Relaxed surfaces of Nb10C7 (C2/m)

Miller indices refer to the conventional cell with roughly a = 5.5 Å, b = 15.7 Å, c = 5.5 Å, beta = 109.6°. A slab's termination, or an adsorbate's site, needn't be the most stable one. Unless it was free, the lattice is the bulk crystal's, which may come from another functional.

A (10-1) slab (28 C and 40 Nb atoms), relaxed in RPBE:
68
Lattice="6.3469 0 0 0 15.7406 0 0 0 21.8002" pbc="T T F"
C 0.011 0 7.41
C 3.166 3.123 7.41
C 0.019 6.241 7.438
C 0.019 9.499 7.438
C 3.166 12.618 7.41
C 3.198 6.292 7.473
C 3.198 9.449 7.473
Nb 4.737 1.541 7.677
Nb 1.544 1.616 7.7
Nb 1.685 4.832 7.652
Nb 4.69 4.803 7.679
Nb 1.583 7.87 7.69
Nb 4.809 7.87 7.727
Nb 1.685 10.909 7.652
Nb 4.69 10.938 7.679
Nb 1.544 14.125 7.7
Nb 4.737 14.2 7.677
Nb 6.334 0 9.726
Nb 3.178 3.131 9.704
Nb 3.178 12.61 9.704
C 1.572 1.583 9.768
C 4.743 1.601 9.77
C 4.76 4.726 9.776
Nb 0.012 6.287 9.789
Nb 3.162 6.269 9.839
C 1.592 7.87 9.768
Nb 0.012 9.454 9.789
Nb 3.162 9.472 9.839
C 4.76 11.014 9.776
C 4.743 14.139 9.77
C 1.572 14.158 9.768
Nb 3.157 0 9.899
Nb 6.317 3.114 9.882
Nb 6.317 12.626 9.882
Nb 4.768 4.756 11.918
Nb 1.582 7.87 11.901
Nb 4.768 10.984 11.918
C 3.147 0 12.032
Nb 1.577 1.602 11.961
Nb 4.727 1.584 12.011
C 6.326 3.144 12.025
C 3.167 6.288 12.032
C 6.343 6.269 12.03
C 3.167 9.453 12.032
C 6.343 9.472 12.03
C 6.326 12.597 12.025
Nb 1.577 14.139 11.961
Nb 4.727 14.157 12.011
Nb 1.561 4.74 12.096
Nb 4.752 7.87 12.074
Nb 1.561 11.001 12.096
Nb 3.156 0 14.11
Nb 6.277 0 14.073
Nb 3.054 3.038 14.149
Nb 0.049 3.068 14.121
Nb 0.003 6.33 14.123
Nb 3.195 6.255 14.101
Nb 0.003 9.411 14.123
Nb 3.195 9.486 14.101
Nb 0.049 12.673 14.121
Nb 3.054 12.702 14.149
C 1.541 1.579 14.327
C 1.541 14.162 14.327
C 4.72 1.629 14.362
C 1.573 4.748 14.39
C 4.728 7.87 14.391
C 1.573 10.993 14.39
C 4.72 14.112 14.362

A (10-1) slab with H added as an adsorbate (28 C, 1 H and 40 Nb atoms), relaxed in RPBE with the first 34 atoms held:
69
Lattice="6.3469 0 0 0 15.7406 0 0 0 21.8002" pbc="T T F"
C 0.011 0 6.16
C 3.166 3.123 6.16
C 0.019 6.241 6.188
C 3.198 6.292 6.223
C 3.198 9.449 6.223
C 0.019 9.499 6.188
C 3.166 12.618 6.16
Nb 4.737 1.541 6.427
Nb 1.544 1.616 6.45
Nb 1.685 4.832 6.402
Nb 4.69 4.803 6.429
Nb 1.583 7.87 6.44
Nb 1.685 10.909 6.402
Nb 4.69 10.938 6.429
Nb 1.544 14.125 6.45
Nb 4.737 14.2 6.427
Nb 4.809 7.87 6.477
Nb 6.334 0 8.476
C 1.572 1.583 8.518
C 4.743 1.601 8.52
Nb 3.178 3.131 8.454
C 4.76 4.726 8.526
Nb 0.012 6.287 8.539
C 1.592 7.87 8.518
Nb 0.012 9.454 8.539
C 4.76 11.014 8.526
Nb 3.178 12.61 8.454
C 4.743 14.139 8.52
C 1.572 14.158 8.518
Nb 3.157 0 8.649
Nb 6.317 3.114 8.632
Nb 3.162 6.269 8.589
Nb 3.162 9.472 8.589
Nb 6.317 12.626 8.632
Nb 1.578 1.602 10.713
Nb 4.766 4.75 10.665
Nb 1.58 7.87 10.652
Nb 4.765 10.99 10.665
Nb 1.578 14.138 10.712
C 3.148 0 10.783
Nb 4.73 1.58 10.761
C 6.327 3.143 10.776
Nb 1.557 4.741 10.848
C 3.168 6.285 10.781
C 6.339 6.268 10.781
Nb 4.75 7.87 10.821
C 3.167 9.455 10.781
C 6.337 9.473 10.781
Nb 1.556 10.999 10.848
C 6.326 12.598 10.775
Nb 4.729 14.16 10.761
Nb 6.277 0 12.825
Nb 3.191 6.263 12.849
Nb 3.183 9.469 12.85
Nb 3.157 -0.001 12.861
Nb 3.057 3.04 12.895
Nb 0.045 3.069 12.872
Nb 0.013 6.353 12.875
Nb 0.004 9.395 12.875
Nb 0.045 12.673 12.872
Nb 3.057 12.697 12.895
C 1.54 1.583 13.076
C 4.72 1.628 13.114
C 1.572 4.747 13.134
C 4.719 7.87 13.136
C 1.569 10.994 13.134
C 4.72 14.111 13.113
C 1.541 14.157 13.076
H 1.503 7.877 13.221

A (10-1) slab with H added as an adsorbate (28 C, 1 H and 40 Nb atoms), relaxed in RPBE with the first 34 atoms held:
69
Lattice="6.3469 0 0 0 15.7406 0 0 0 21.8002" pbc="T T F"
C 0.011 0 6.16
C 3.166 3.123 6.16
C 0.019 6.241 6.188
C 3.198 6.292 6.223
C 3.198 9.449 6.223
C 0.019 9.499 6.188
C 3.166 12.618 6.16
Nb 4.737 1.541 6.427
Nb 1.544 1.616 6.45
Nb 1.685 4.832 6.402
Nb 4.69 4.803 6.429
Nb 1.583 7.87 6.44
Nb 1.685 10.909 6.402
Nb 4.69 10.938 6.429
Nb 1.544 14.125 6.45
Nb 4.737 14.2 6.427
Nb 4.809 7.87 6.477
Nb 6.334 0 8.476
C 1.572 1.583 8.518
C 4.743 1.601 8.52
Nb 3.178 3.131 8.454
C 4.76 4.726 8.526
Nb 0.012 6.287 8.539
C 1.592 7.87 8.518
Nb 0.012 9.454 8.539
C 4.76 11.014 8.526
Nb 3.178 12.61 8.454
C 4.743 14.139 8.52
C 1.572 14.158 8.518
Nb 3.157 0 8.649
Nb 6.317 3.114 8.632
Nb 3.162 6.269 8.589
Nb 3.162 9.472 8.589
Nb 6.317 12.626 8.632
Nb 1.581 1.603 10.712
Nb 4.763 4.752 10.667
Nb 1.577 7.872 10.653
Nb 4.769 10.983 10.668
Nb 1.577 14.137 10.714
C 3.147 -0.001 10.784
Nb 4.724 1.585 10.759
C 6.327 3.141 10.773
Nb 1.557 4.743 10.841
C 3.161 6.289 10.785
C 6.339 6.267 10.778
Nb 4.749 7.871 10.823
C 3.169 9.455 10.782
C 6.342 9.472 10.78
C 6.326 12.596 10.775
Nb 4.726 14.156 10.762
Nb 1.56 10.998 10.851
Nb 6.274 15.737 12.823
Nb 3.157 0.005 12.86
Nb 3.058 3.04 12.906
Nb 0.045 3.058 12.869
Nb 3.178 6.276 12.855
Nb 6.314 6.309 12.871
Nb 0.02 9.382 12.874
Nb 3.213 9.491 12.851
Nb 0.043 12.671 12.871
Nb 3.053 12.707 12.903
H 4.737 4.874 13.006
C 1.543 1.581 13.068
C 4.721 1.627 13.116
C 1.562 4.742 13.13
C 4.723 7.871 13.141
C 1.573 10.987 13.139
C 4.717 14.111 13.114
C 1.536 14.16 13.077
